Relaxed structures: Fm-3m Au(111) on P2/c Lu2WO6(100)

8 cells of Au(111) on 1 of Lu2WO6(100), with [1-21] along [010]; the film is strained by +3.4% and −4.5% in the plane and +0.8% along its normal. The learned potential PET-MAD placed the film on the substrate, for up to three pairs of terminations. DFT then relaxed up to 6 Å on each side of the interface, with the rest of the substrate held and the rest of the film rigid, and the same atoms of each slab alone.

The interface (Au40Lu24O72W12), relaxed in r2SCAN+rVV10:
148
Lattice="5.2086 0 0 0 11.1055 0 0 0 48" pbc="T T F"
O 0.632 6.899 7.05
O 4.827 1.663 7.083
Lu 1.063 3.224 7.666
O 3.104 10.812 7.876
O 2.074 5.017 8.099
W 4.008 1.035 8.584
O 2.671 2.423 8.645
W 1.251 6.793 8.639
O 2.708 7.952 8.729
O 5.172 2.927 9.353
O 0.293 8.325 9.381
Lu 1.792 9.831 9.409
O 0.232 0.312 9.487
Lu 3.547 4.454 9.593
O 5.096 5.864 9.629
O 2.907 0.546 10.364
O 2.461 6.074 10.5
Lu 4.005 7.578 10.78
Lu 1.265 1.981 10.916
O 2.772 3.5 11.329
O 2.453 9.113 11.308
O 5.092 9.329 11.936
O 0.137 3.743 11.961
Lu 1.642 5.328 12.32
Lu 3.568 10.828 12.329
O 5.039 1.336 12.38
O 0.17 6.928 12.393
W 3.932 3.013 12.905
W 1.277 8.565 12.905
O 2.504 1.693 12.979
O 2.705 7.246 12.979
O 3.386 4.669 13.553
O 1.823 10.222 13.553
O 0.727 5.125 14.389
O 4.481 10.677 14.389
Lu 0.957 1.065 14.497
Lu 4.252 6.618 14.497
O 4.481 2.559 14.604
O 0.727 8.112 14.604
O 1.823 3.015 15.44
O 3.386 8.568 15.44
O 2.504 0.438 16.015
O 2.705 5.991 16.015
W 1.277 4.671 16.088
W 3.932 10.224 16.088
O 5.023 0.779 16.582
Lu 3.568 2.396 16.641
O 0.185 6.331 16.582
Lu 1.641 7.948 16.641
O 5.043 3.934 17.029
O 0.165 9.486 17.029
O 2.411 4.149 17.668
O 2.797 9.702 17.668
Lu 1.242 0.105 18.098
Lu 3.966 5.658 18.098
O 2.797 1.613 18.529
O 2.411 7.166 18.529
O 0.165 1.829 19.167
O 5.043 7.382 19.167
Lu 1.641 3.367 19.555
O 0.185 4.984 19.614
Lu 3.568 8.92 19.555
O 5.023 10.537 19.614
W 3.932 1.091 20.108
W 1.277 6.644 20.108
O 2.705 5.325 20.181
O 2.504 10.878 20.181
O 3.386 2.748 20.756
O 1.823 8.301 20.756
O 0.727 3.204 21.592
O 4.481 8.757 21.592
Lu 4.252 4.697 21.699
Lu 0.957 10.25 21.699
O 4.481 0.638 21.807
O 0.727 6.191 21.807
O 1.823 1.094 22.642
O 3.386 6.647 22.642
O 2.696 4.08 23.218
O 2.514 9.618 23.204
W 1.281 2.743 23.272
W 3.923 8.305 23.28
O 0.16 4.419 23.776
Lu 1.629 6.033 23.845
O 5.038 9.965 23.781
Lu 3.574 0.441 23.869
O 5.076 2.01 24.242
O 0.131 7.556 24.229
O 2.45 2.253 24.859
O 2.728 7.749 24.855
Lu 3.957 3.78 25.259
Lu 1.187 9.29 25.38
O 2.74 10.798 25.689
O 2.315 5.21 25.766
O 4.979 5.491 26.475
O 0.11 11.002 26.499
Lu 1.615 1.366 26.581
Lu 3.411 7.017 26.713
O 4.851 8.568 26.702
O 0.004 2.878 26.852
O 2.457 8.912 27.385
W 3.889 10.105 27.419
O 2.448 3.337 27.547
W 1.16 4.753 27.471
O 3.144 0.767 28
O 2.078 6.082 28.218
Lu 4.058 2.591 28.61
O 0.149 4.374 28.935
O 4.515 9.909 29.044
Au 2.678 0.502 31.16
Au 0.076 1.849 31.193
Au 2.689 3.25 31.216
Au 2.682 6.034 31.192
Au 0.032 7.418 31.212
Au 2.643 8.791 31.214
Au 0.134 10.196 31.186
Au 0.11 4.657 31.285
Au 1.012 0.446 33.588
Au 3.625 1.843 33.625
Au 1.011 3.224 33.626
Au 3.607 4.626 33.604
Au 1.012 6.011 33.611
Au 3.61 7.409 33.607
Au 0.994 8.794 33.595
Au 3.61 10.185 33.567
Au 4.539 0.449 35.966
Au 1.935 1.837 35.966
Au 4.539 3.225 35.966
Au 1.935 4.613 35.966
Au 4.539 6.001 35.966
Au 1.935 7.39 35.966
Au 4.539 8.778 35.966
Au 1.935 10.166 35.966
Au 2.817 0.445 38.355
Au 0.213 1.833 38.355
Au 2.817 3.221 38.355
Au 0.213 4.609 38.355
Au 2.817 5.997 38.355
Au 0.213 7.385 38.355
Au 2.817 8.774 38.355
Au 0.213 10.162 38.355
Au 1.101 0.445 40.805
Au 3.706 1.833 40.805
Au 1.101 3.221 40.805
Au 3.706 4.609 40.805
Au 1.101 5.997 40.805
Au 3.706 7.386 40.805
Au 1.101 8.774 40.805
Au 3.706 10.162 40.805

The strained slab of Fm-3m Au(111) alone (Au40), relaxed in r2SCAN+rVV10:
40
Lattice="5.2086 0 0 0 11.1055 0 0 0 23.04" pbc="T T F"
Au 2.616 0.468 6.741
Au 0.01 1.859 6.742
Au 2.615 3.244 6.742
Au 0.011 4.636 6.742
Au 2.615 6.021 6.742
Au 0.013 7.412 6.742
Au 2.619 8.798 6.741
Au 0.014 10.189 6.741
Au 0.952 0.469 9.158
Au 3.555 1.857 9.158
Au 0.951 3.245 9.159
Au 3.555 4.633 9.159
Au 0.95 6.022 9.159
Au 3.556 7.41 9.158
Au 0.954 8.799 9.159
Au 3.558 10.186 9.158
Au 4.479 0.47 11.521
Au 1.875 1.858 11.521
Au 4.479 3.246 11.521
Au 1.875 4.635 11.521
Au 4.479 6.023 11.521
Au 1.875 7.411 11.521
Au 4.479 8.799 11.521
Au 1.875 10.187 11.521
Au 2.756 0.466 13.91
Au 0.152 1.854 13.91
Au 2.756 3.242 13.91
Au 0.152 4.631 13.91
Au 2.756 6.019 13.91
Au 0.152 7.407 13.91
Au 2.756 8.795 13.91
Au 0.152 10.183 13.91
Au 1.041 0.466 16.36
Au 3.645 1.854 16.36
Au 1.041 3.243 16.36
Au 3.645 4.631 16.36
Au 1.041 6.019 16.36
Au 3.645 7.407 16.36
Au 1.041 8.795 16.36
Au 3.645 10.184 16.36

The interface (Au40Lu24O72W12), relaxed in r2SCAN+rVV10:
148
Lattice="5.2086 0 0 0 11.1055 0 0 0 48" pbc="T T F"
O 4.794 1.45 7.099
O 4.37 4.449 7.345
Lu 0.748 3.287 7.462
O 1.747 5.357 7.926
O 2.905 10.811 7.921
W 3.883 1.038 8.583
O 2.578 2.432 8.655
O 2.698 7.945 8.873
W 1.388 6.66 9.101
O 0.241 8.171 9.158
Lu 3.655 4.357 9.253
O 5.128 2.796 9.363
Lu 1.645 9.888 9.434
O 0.024 0.209 9.569
O 5.152 5.829 9.989
O 2.737 0.485 10.417
O 2.481 6.039 10.486
Lu 4.029 7.631 10.825
Lu 1.265 2.019 10.871
O 2.819 3.528 11.305
O 2.414 9.063 11.298
O 5.097 9.324 11.867
O 0.186 3.718 12.016
Lu 3.556 10.86 12.295
O 5.027 1.335 12.367
Lu 1.634 5.259 12.369
O 0.186 6.939 12.408
W 3.932 3.013 12.897
W 1.277 8.565 12.897
O 2.504 1.693 12.97
O 2.705 7.246 12.97
O 3.386 4.669 13.545
O 1.823 10.222 13.545
O 0.727 5.125 14.381
O 4.481 10.677 14.381
Lu 0.957 1.065 14.488
Lu 4.252 6.618 14.488
O 4.481 2.559 14.596
O 0.727 8.112 14.596
O 1.823 3.015 15.432
O 3.386 8.568 15.432
O 2.504 0.438 16.006
O 2.705 5.991 16.006
W 1.277 4.671 16.08
W 3.932 10.224 16.08
O 5.023 0.779 16.574
Lu 3.568 2.396 16.633
O 0.185 6.331 16.574
Lu 1.641 7.948 16.633
O 5.043 3.934 17.021
O 0.165 9.486 17.021
O 2.411 4.149 17.659
O 2.797 9.702 17.659
Lu 1.242 0.105 18.09
Lu 3.966 5.658 18.09
O 2.797 1.613 18.52
O 2.411 7.166 18.52
O 0.165 1.829 19.158
O 5.043 7.382 19.158
Lu 1.641 3.367 19.547
Lu 3.568 8.92 19.547
O 0.185 4.984 19.605
O 5.023 10.537 19.605
W 3.932 1.091 20.1
W 1.277 6.644 20.1
O 2.705 5.325 20.173
O 2.504 10.878 20.173
O 3.386 2.748 20.748
O 1.823 8.301 20.748
O 0.727 3.204 21.583
O 4.481 8.757 21.583
Lu 4.252 4.697 21.691
Lu 0.957 10.25 21.691
O 4.481 0.638 21.798
O 0.727 6.191 21.798
O 1.823 1.094 22.634
O 3.386 6.647 22.634
O 2.693 4.083 23.209
O 2.49 9.607 23.204
W 1.272 2.753 23.292
W 3.912 8.303 23.269
Lu 3.567 0.502 23.783
O 0.175 4.43 23.793
O 5.006 9.946 23.766
Lu 1.638 6.014 23.858
O 4.997 2.044 24.15
O 0.115 7.552 24.278
O 2.391 2.215 24.866
O 2.763 7.785 24.869
Lu 3.946 3.744 25.292
Lu 1.161 9.23 25.326
O 2.444 5.263 25.719
O 2.753 10.796 25.655
O 0.091 11.02 26.218
O 5.128 5.543 26.511
O 0.134 2.977 26.737
Lu 3.534 6.977 26.714
Lu 1.554 1.41 26.876
O 4.935 8.661 26.909
W 3.81 10.203 27.062
O 2.494 8.935 27.305
O 2.652 3.305 27.445
W 1.315 4.711 27.448
O 3.397 0.481 28.146
O 2.264 6.044 28.178
Lu 4.371 2.534 28.698
O 0.774 1.316 28.786
O 0.386 4.324 28.936
Au 0.855 1.126 31.068
Au 3.359 8.13 31.137
Au 0.767 9.47 31.127
Au 3.305 5.377 31.231
Au 0.719 6.747 31.206
Au 3.433 10.879 31.18
Au 3.321 2.592 31.334
Au 0.721 3.961 31.353
Au 1.684 10.921 33.537
Au 4.313 1.175 33.593
Au 1.636 2.562 33.64
Au 1.659 5.382 33.636
Au 4.278 6.76 33.609
Au 1.695 8.159 33.604
Au 4.3 9.522 33.603
Au 4.245 3.978 33.66
Au 2.593 1.203 35.977
Au 5.198 2.591 35.977
Au 2.593 3.979 35.977
Au 5.198 5.367 35.977
Au 2.593 6.756 35.977
Au 5.198 8.144 35.977
Au 2.593 9.532 35.977
Au 5.198 10.92 35.977
Au 0.871 1.199 38.365
Au 3.475 2.587 38.365
Au 0.871 3.975 38.365
Au 3.475 5.364 38.365
Au 0.871 6.752 38.365
Au 3.475 8.14 38.365
Au 0.871 9.528 38.365
Au 3.475 10.916 38.365
Au 4.364 1.199 40.815
Au 1.76 2.587 40.815
Au 4.364 3.976 40.815
Au 1.76 5.364 40.815
Au 4.364 6.752 40.815
Au 1.76 8.14 40.815
Au 4.364 9.528 40.815
Au 1.76 10.916 40.815
